Relaxed structures: Ca2Pd3Ag

The amount of Y in Ca2Pd3Ag was varied, by putting it in place of one Ca atom in cells of 24 and 12 atoms. In each cell the atoms and the lattice relaxed.

Ca2Pd3Ag (R-3m), relaxed in LDA (VASP):
{"group": "R-3m", "cell": {"a": 5.407, "c": 12.996}, "sites": [["Ag", "3a", 0, 0, 0], ["Ca", "6c", 0, 0, 0.3762], ["Pd", "9d", 0, 0.5, 0.5]]}

Ca2Pd3Ag (R-3m), relaxed in optPBE-vdW (VASP):
{"group": "R-3m", "cell": {"a": 5.583, "c": 13.373}, "sites": [["Ag", "3a", 0, 0, 0], ["Ca", "6c", 0, 0, 0.376], ["Pd", "9d", 0, 0.5, 0.5]]}

Y substituting for Ca in Ca2Pd3Ag (R-3m), 12.5% Y, relaxed in r2SCAN (our DFT code):
{"group": "R3m", "cell": {"a": 11.07, "c": 13.181}, "sites": [["Ag", "3a", 0, 0, 0.003], ["Ag", "9b", 0.1689, 0.3378, 0.3321], ["Ca", "3a", 0, 0, 0.6292], ["Ca", "9b", 0.0028, 0.5014, 0.6233], ["Ca", "9b", 0.1668, 0.3336, 0.7087], ["Pd", "9b", 0.0829, 0.1657, 0.1717], ["Pd", "9b", 0.1672, 0.0836, 0.8356], ["Pd", "18c", 0.0868, 0.4195, 0.1628], ["Y", "3a", 0, 0, 0.377]]}

Y substituting for Ca in Ca2Pd3Ag (R-3m), 12.5% Y, relaxed in PBEsol (our DFT code):
{"group": "R3m", "cell": {"a": 10.951, "c": 13.115}, "sites": [["Ag", "3a", 0, 0, 0.0027], ["Ag", "9b", 0.1685, 0.337, 0.3322], ["Ca", "3a", 0, 0, 0.6286], ["Ca", "9b", 0.0029, 0.5014, 0.6231], ["Ca", "9b", 0.1668, 0.3335, 0.7091], ["Pd", "9b", 0.0829, 0.1657, 0.1713], ["Pd", "9b", 0.1672, 0.0836, 0.8352], ["Pd", "18c", 0.0866, 0.4193, 0.1631], ["Y", "3a", 0, 0, 0.3772]]}

Y substituting for Ca in Ca2Pd3Ag (R-3m), 12.5% Y, relaxed in optPBE-vdW (VASP):
{"group": "R3m", "cell": {"a": 11.178, "c": 13.324}, "sites": [["Ag", "3a", 0, 0, 0.0034], ["Ag", "9b", 0.1695, 0.339, 0.332], ["Ca", "3a", 0, 0, 0.6287], ["Ca", "9b", 0.0024, 0.5012, 0.6234], ["Ca", "9b", 0.1669, 0.3337, 0.7089], ["Pd", "9b", 0.0828, 0.1657, 0.1722], ["Pd", "9b", 0.1673, 0.0836, 0.836], ["Pd", "18c", 0.0869, 0.4196, 0.1623], ["Y", "3a", 0, 0, 0.377]]}

Y substituting for Ca in Ca2Pd3Ag (R-3m), 25% Y, relaxed in r2SCAN (our DFT code):
12
Lattice="2.7663 4.7914 0 2.7663 -4.7914 0 2.7663 1.5971 -8.7675" pbc="T T T"
Ca 5.533 0 -8.242
Pd 4.161 -2.402 -6.543
Pd 2.766 0.013 -6.543
Pd 4.138 2.389 -6.543
Ca 5.533 0 -4.988
Ag 5.533 3.194 -4.389
Y 2.766 1.597 -3.79
Pd 4.16 -0.792 -2.231
Pd 5.533 1.585 -2.231
Pd 4.139 3.999 -2.231
Ca 2.766 1.597 -0.483
Ag 5.533 0 -0.005

Y substituting for Ca in Ca2Pd3Ag (R-3m), 25% Y, relaxed in PBEsol (our DFT code):
12
Lattice="2.7364 4.7396 0 2.7364 -4.7396 0 2.7364 1.5799 -8.7214" pbc="T T T"
Ca 5.473 0 -8.189
Pd 4.115 -2.376 -6.51
Pd 2.736 0.012 -6.51
Pd 4.094 2.364 -6.51
Ca 5.473 0 -4.961
Ag 5.473 3.16 -4.366
Y 2.736 1.58 -3.77
Pd 4.114 -0.784 -2.218
Pd 5.473 1.569 -2.218
Pd 4.095 3.955 -2.218
Ca 2.736 1.58 -0.491
Ag 5.473 0 -0.005

Y substituting for Ca in Ca2Pd3Ag (R-3m), 25% Y, relaxed in LDA (VASP):
12
Lattice="2.7054 4.6859 0 2.7054 -4.6859 0 2.7054 1.562 -8.6236" pbc="T T T"
Ca 5.411 0 -8.098
Pd 4.067 -2.348 -6.441
Pd 2.705 0.01 -6.441
Pd 4.049 2.338 -6.441
Ca 5.411 0 -4.908
Ag 5.411 3.124 -4.317
Y 2.705 1.562 -3.726
Pd 4.067 -0.776 -2.19
Pd 5.411 1.552 -2.19
Pd 4.049 3.91 -2.19
Ca 2.705 1.562 -0.483
Ag 5.411 0 -0.005

Y substituting for Ca in Ca2Pd3Ag (R-3m), 25% Y, relaxed in optPBE-vdW (VASP):
12
Lattice="2.7927 4.837 0 2.7927 -4.837 0 2.7927 1.6123 -8.8611" pbc="T T T"
Ca 5.585 0 -8.325
Pd 4.2 -2.425 -6.612
Pd 2.793 0.013 -6.612
Pd 4.178 2.412 -6.612
Ca 5.585 0 -5.037
Ag 5.585 3.225 -4.436
Y 2.793 1.612 -3.833
Pd 4.199 -0.8 -2.257
Pd 5.585 1.6 -2.257
Pd 4.179 4.037 -2.257
Ca 2.793 1.612 -0.494
Ag 5.585 0 -0.005
